Relaxed structures from a DFT study of one Sc atom on free-standing pristine monolayer 1T-PtSe2

They can include metastable forms and reference structures, such as a clean host or a free molecule. Learned potentials proposed many of the starting structures, and made any amorphous part.

A slab (Pt16ScSe32, net moment 1 μB), relaxed in r2SCAN+rVV10:
49
Lattice="14.737 0 0 -7.3685 12.7626 0 0 0 17" pbc="T T F"
Se -4.321 12.392 6.722
Se 4.708 2.7 6.811
Se 1.032 2.729 6.856
Se 2.777 5.871 6.909
Se -0.86 12.249 6.902
Se 8.425 2.68 7.001
Se -0.949 5.845 6.983
Se 10.152 5.888 7.039
Se 6.53 5.964 6.998
Se -2.799 9.043 6.989
Se 0.9 9.035 6.999
Se 2.812 12.208 7.126
Se 12.028 2.594 7.159
Se 4.58 9.062 7.152
Se 8.209 9.162 7.232
Se 6.366 12.181 7.318
Pt 2.902 1.685 8.141
Pt 6.504 1.624 8.216
Pt 4.648 4.804 8.2
Pt -2.73 11.203 8.244
Pt 0.94 4.793 8.253
Pt 8.325 4.815 8.338
Pt 2.706 7.934 8.348
Pt -0.954 7.974 8.311
Pt 0.889 11.156 8.335
Pt 10.139 1.583 8.446
Pt -0.833 1.666 8.431
Pt -2.755 4.798 8.366
Pt -4.617 8.014 8.379
Pt -6.304 11.28 8.384
Pt 6.394 7.959 8.495
Pt 4.413 11.045 8.637
Se 4.67 0.588 9.512
Se 2.832 3.767 9.534
Se 6.448 3.732 9.576
Se 0.87 6.871 9.633
Se -0.964 10.104 9.634
Se -4.522 10.189 9.643
Se 8.219 0.53 9.656
Se 1.203 0.748 9.701
Se 10.136 3.747 9.709
Se -0.858 3.778 9.662
Se 4.511 6.792 9.675
Se -2.768 6.932 9.667
Se 8.301 6.909 9.727
Se 2.531 9.969 9.796
Sc 6.538 12.046 10.023
Se 11.521 0.319 10.163
Se 5.796 9.628 10.278

A slab (Pt16ScSe32, net moment 1 μB), relaxed in r2SCAN+rVV10:
49
Lattice="14.737 0 0 -7.3685 12.7626 0 0 0 17" pbc="T T F"
Se 4.621 2.724 6.42
Se 8.287 2.704 6.401
Se 11.954 2.724 6.42
Se 6.437 5.869 6.419
Se 10.138 5.87 6.419
Se -0.896 12.281 6.418
Se 2.734 12.28 6.418
Se 0.919 2.695 6.462
Se -0.918 5.896 6.458
Se 2.757 5.896 6.457
Se -2.774 9.088 6.462
Se 0.919 9.079 6.458
Se 4.612 9.088 6.463
Se 8.288 9.074 6.455
Se -4.599 12.28 6.452
Se 6.437 12.28 6.452
Pt 6.45 1.642 7.744
Pt 10.125 1.642 7.743
Pt 8.287 4.825 7.744
Pt 2.79 1.644 7.77
Pt 13.785 1.645 7.771
Pt -2.765 4.831 7.772
Pt 0.919 4.83 7.785
Pt 4.603 4.831 7.772
Pt -0.924 8.021 7.785
Pt 2.762 8.021 7.785
Pt 6.456 7.992 7.772
Pt 10.119 7.992 7.772
Pt -6.449 11.213 7.761
Pt -2.746 11.235 7.77
Pt 0.919 11.211 7.771
Pt 4.584 11.235 7.77
Se 4.617 0.584 9.098
Se 8.288 0.588 9.077
Se 11.958 0.584 9.098
Se -0.933 3.768 9.104
Se 2.771 3.768 9.103
Se 6.456 3.761 9.077
Se 10.119 3.761 9.077
Se -2.768 6.947 9.104
Se 4.606 6.947 9.104
Se 8.288 6.94 9.1
Se 0.919 6.958 9.114
Se -0.917 10.157 9.102
Se 2.755 10.157 9.103
Se 0.919 0.584 9.215
Se -4.602 10.145 9.213
Se 6.441 10.146 9.212
Sc -6.449 11.212 10.599

A slab (Pt16ScSe32, net moment 1 μB), relaxed in r2SCAN+rVV10:
49
Lattice="14.737 0 0 -7.3685 12.7626 0 0 0 17" pbc="T T F"
Se 11.718 2.827 6.761
Se 8.275 2.743 6.86
Se 10.095 5.901 6.922
Se -0.904 12.248 6.905
Se 4.527 2.685 6.96
Se -0.91 5.825 6.995
Se 2.724 5.85 7.028
Se 6.405 5.967 7.005
Se -2.755 9.035 6.989
Se 0.929 9.025 6.987
Se 2.816 12.226 6.987
Se -4.466 12.298 7.022
Se 4.583 9.111 7.133
Se 8.249 9.135 7.144
Se 0.864 2.531 7.229
Se 6.531 12.193 7.332
Pt 6.458 1.637 8.201
Pt 10.039 1.668 8.204
Pt 4.582 4.807 8.316
Pt 8.257 4.842 8.253
Pt 11.934 4.812 8.267
Pt -4.593 7.979 8.327
Pt -0.915 7.96 8.311
Pt -2.684 11.165 8.316
Pt 0.924 11.176 8.276
Pt 13.668 1.665 8.416
Pt 0.901 4.76 8.373
Pt 2.731 7.971 8.37
Pt 6.411 8.009 8.437
Pt 2.852 1.58 8.452
Pt 4.514 11.17 8.519
Pt -6.215 11.127 8.569
Se 10.069 3.763 9.548
Se 4.789 0.532 9.647
Se 8.244 0.564 9.564
Se 6.445 3.73 9.582
Se -2.755 6.903 9.639
Se -0.873 10.094 9.627
Se 2.782 3.743 9.707
Se -1.017 3.765 9.658
Se 0.895 6.897 9.666
Se 4.562 6.883 9.707
Se 8.299 6.918 9.66
Se -4.398 10.019 9.749
Se 2.645 10.094 9.713
Se 11.705 0.666 9.786
Sc 6.673 12.418 10.037
Se 6.039 9.888 10.12
Se 1.744 0.216 10.239

A slab (Pt16ScSe32, net moment 1 μB), relaxed in r2SCAN+rVV10:
49
Lattice="14.737 0 0 -7.3685 12.7626 0 0 0 17" pbc="T T F"
Se 11.664 1.897 6.123
Se 6.534 11.966 7.669
Se 1.013 2.667 7.754
Se -0.88 12.244 7.847
Se 4.584 2.652 7.864
Se 8.392 2.68 7.877
Se 2.753 5.849 7.864
Se -0.949 5.864 7.857
Se 6.455 5.854 7.85
Se 10.135 5.886 7.874
Se 4.614 9.048 7.86
Se -2.742 9.069 7.874
Se 0.945 9.058 7.869
Se 8.303 9.072 7.88
Se -4.568 12.22 7.905
Se 2.839 12.311 7.885
Pt 12.38 2.641 8.135
Pt 2.794 1.578 9.232
Pt 6.487 1.621 9.155
Pt 0.904 4.76 9.152
Pt 4.603 4.787 9.179
Pt 8.3 4.81 9.194
Pt -2.802 4.906 9.243
Pt -4.596 8.015 9.2
Pt -0.905 8 9.198
Pt 2.773 7.979 9.192
Pt 6.457 7.981 9.184
Pt -6.393 11.143 9.246
Pt -2.709 11.185 9.208
Pt 0.971 11.197 9.177
Pt 4.657 11.171 9.182
Sc -0.566 1.134 9.319
Pt 10.197 1.627 9.277
Se -0.998 3.663 10.385
Se 4.688 0.552 10.525
Se 8.313 0.559 10.503
Se 2.749 3.73 10.502
Se 6.458 3.731 10.497
Se 10.136 3.776 10.549
Se 0.915 6.883 10.504
Se 4.616 6.91 10.504
Se 8.297 6.936 10.521
Se -0.867 10.132 10.531
Se 2.81 10.134 10.501
Se 6.466 10.088 10.534
Se -2.756 7.005 10.552
Se -4.53 10.11 10.57
Se 11.914 0.449 10.673
Se 1.287 0.331 10.877

A slab (Pt16ScSe32, net moment 1 μB), relaxed in r2SCAN+rVV10:
49
Lattice="14.737 0 0 -7.3685 12.7626 0 0 0 17" pbc="T T F"
Pt -0.913 1.829 6.809
Se 1.303 2.725 6.978
Se 11.607 2.724 6.98
Se -0.914 5.765 7.224
Se 2.774 5.806 7.22
Se 6.454 5.836 7.222
Se 10.134 5.805 7.22
Se -2.751 8.997 7.246
Se 0.922 8.997 7.246
Se 6.454 12.104 7.151
Se 4.628 2.608 7.255
Se 8.281 2.608 7.255
Se 4.623 9.064 7.253
Se 8.285 9.064 7.253
Se -4.587 12.193 7.288
Se -0.914 12.182 7.282
Se 2.758 12.193 7.288
Pt 0.948 4.722 8.541
Pt 11.96 4.722 8.542
Pt 6.454 1.547 8.602
Pt 2.831 1.551 8.605
Pt 10.078 1.551 8.606
Pt 4.623 4.756 8.556
Pt 8.286 4.756 8.556
Pt -0.914 7.909 8.563
Pt 2.776 7.939 8.552
Pt 10.132 7.939 8.552
Pt 6.454 7.964 8.566
Pt -2.749 11.109 8.604
Pt 0.92 11.109 8.604
Pt -6.431 11.157 8.619
Pt 4.602 11.157 8.62
Sc 13.821 1.422 9.231
Se 2.792 3.696 9.893
Se 6.454 3.697 9.897
Se 10.116 3.696 9.894
Se -2.767 6.847 9.871
Se 0.938 6.847 9.871
Se 4.618 6.882 9.877
Se 8.29 6.882 9.877
Se -4.592 10.035 9.918
Se -0.915 10.024 9.915
Se 2.763 10.034 9.918
Se 6.454 10.077 9.927
Se 4.639 0.469 9.951
Se 8.269 0.469 9.952
Se -0.914 3.91 10.057
Se 1.239 0.365 10.189
Se 11.668 0.363 10.191

A slab (Pt16ScSe32, net moment 1 μB), relaxed in r2SCAN+rVV10:
49
Lattice="14.737 0 0 -7.3685 12.7626 0 0 0 17" pbc="T T F"
Se -4.308 12.399 6.804
Se 6.122 12.396 6.808
Se 8.273 8.858 6.945
Se -0.908 12.294 7.044
Se 2.723 12.293 7.046
Se 0.907 2.685 7.07
Se 4.598 2.729 7.078
Se 8.275 2.74 7.082
Se 11.954 2.727 7.079
Se -0.929 5.88 7.12
Se 2.742 5.88 7.12
Se 6.423 5.917 7.126
Se 10.127 5.917 7.126
Se -2.756 9.067 7.103
Se 0.906 9.066 7.1
Se 4.568 9.066 7.105
Sc -6.46 11.347 7.774
Pt 2.759 1.606 8.376
Pt 13.792 1.604 8.377
Pt 6.441 1.654 8.392
Pt 10.11 1.654 8.392
Pt -2.771 4.823 8.444
Pt 0.906 4.799 8.431
Pt 4.584 4.823 8.444
Pt 8.275 4.855 8.434
Pt -0.925 8.006 8.44
Pt 2.737 8.006 8.441
Pt -2.717 11.213 8.39
Pt 0.906 11.215 8.394
Pt 4.529 11.211 8.393
Pt -4.6 8.042 8.456
Pt 6.411 8.041 8.458
Se 4.604 0.57 9.708
Se 8.275 0.581 9.714
Se 11.947 0.569 9.709
Se -0.925 3.698 9.744
Se 2.738 3.698 9.743
Se 6.438 3.766 9.75
Se 10.112 3.765 9.75
Se -0.921 10.155 9.741
Se 2.731 10.154 9.742
Se 0.909 0.655 9.847
Se 0.905 6.926 9.774
Se -2.773 6.957 9.777
Se 4.585 6.955 9.778
Se 8.275 6.998 9.773
Se -4.248 10.041 10.016
Se 6.053 10.035 10.024
Pt 8.269 10.931 10.196

A slab (Pt16ScSe32, net moment 1 μB), relaxed in r2SCAN+rVV10:
49
Lattice="14.737 0 0 -7.3685 12.7626 0 0 0 17" pbc="T T F"
Pt -6.239 11.045 6.808
Se 8.168 8.677 6.981
Se -4.353 12.515 6.981
Se 8.286 2.659 7.224
Se -0.947 5.869 7.249
Se 10.1 5.862 7.222
Se -2.828 9.076 7.227
Se 0.889 9.05 7.249
Se -0.949 12.25 7.222
Se 6.346 12.287 7.153
Se 11.997 2.631 7.255
Se 0.903 2.681 7.29
Se 4.577 2.691 7.257
Se 2.729 5.867 7.284
Se 6.404 5.855 7.257
Se 4.575 9.042 7.29
Se 2.797 12.222 7.255
Pt 10.074 7.985 8.544
Pt -2.8 11.21 8.544
Pt -0.917 1.602 8.622
Pt 6.435 1.613 8.558
Pt 10.128 1.596 8.569
Pt 2.763 1.663 8.607
Pt 0.882 4.815 8.606
Pt 4.572 4.804 8.604
Pt 8.267 4.785 8.558
Pt 11.946 4.793 8.555
Pt 6.387 7.94 8.607
Pt -0.972 8.004 8.565
Pt 2.717 7.993 8.606
Pt 0.9 11.185 8.555
Pt 4.6 11.158 8.622
Sc 8.152 11.245 9.232
Se 8.274 0.546 9.879
Se 11.959 0.538 9.929
Se 4.602 0.558 9.896
Se 6.434 3.729 9.898
Se 10.11 3.727 9.879
Se -0.969 3.756 9.92
Se -2.817 6.931 9.874
Se 0.861 6.946 9.917
Se 8.263 6.9 9.896
Se -0.965 10.139 9.874
Se 2.708 10.126 9.92
Se 2.731 3.77 9.953
Se 4.546 6.915 9.953
Se -4.432 10.002 10.062
Se 0.939 0.877 10.192
Se 6.155 9.912 10.192

A slab (Pt16ScSe32, net moment 1 μB), relaxed in r2SCAN+rVV10:
49
Lattice="14.737 0 0 -7.3685 12.7626 0 0 0 17" pbc="T T F"
Se -4.307 12.36 6.87
Se 6.144 12.361 6.868
Se 0.919 2.685 7.064
Se 4.621 2.673 7.06
Se 8.287 2.694 7.086
Se 11.952 2.673 7.06
Se -0.919 5.857 7.116
Se 2.756 5.858 7.116
Se 0.919 9.032 7.11
Se -0.916 12.24 7.066
Se 2.752 12.241 7.066
Se 6.477 5.89 7.154
Se 10.096 5.89 7.154
Se -2.772 9.012 7.184
Se 4.609 9.012 7.184
Se 8.287 9.173 7.57
Sc -6.451 11.902 8.184
Pt 2.782 1.63 8.394
Pt 6.45 1.607 8.4
Pt 10.124 1.607 8.4
Pt 13.791 1.63 8.393
Pt -2.76 4.779 8.427
Pt 0.919 4.784 8.436
Pt 4.597 4.779 8.428
Pt -2.706 11.172 8.448
Pt 0.919 11.179 8.398
Pt 4.544 11.173 8.446
Pt 8.287 4.788 8.477
Pt -0.905 7.965 8.467
Pt 2.742 7.966 8.468
Pt -4.535 7.945 8.601
Pt 6.373 7.946 8.601
Se 8.287 0.54 9.724
Se 4.615 0.558 9.733
Se 11.959 0.558 9.732
Se -0.93 3.708 9.74
Se 2.766 3.707 9.741
Se 6.431 3.708 9.761
Se 10.143 3.709 9.76
Se -2.694 6.841 9.818
Se 4.532 6.842 9.818
Se 0.919 6.89 9.792
Se -0.884 10.118 9.769
Se 2.723 10.119 9.768
Se 8.287 6.86 9.899
Se 0.918 0.91 9.986
Pt 8.288 10.205 10.048
Se -4.1 9.925 10.132
Se 5.939 9.926 10.131
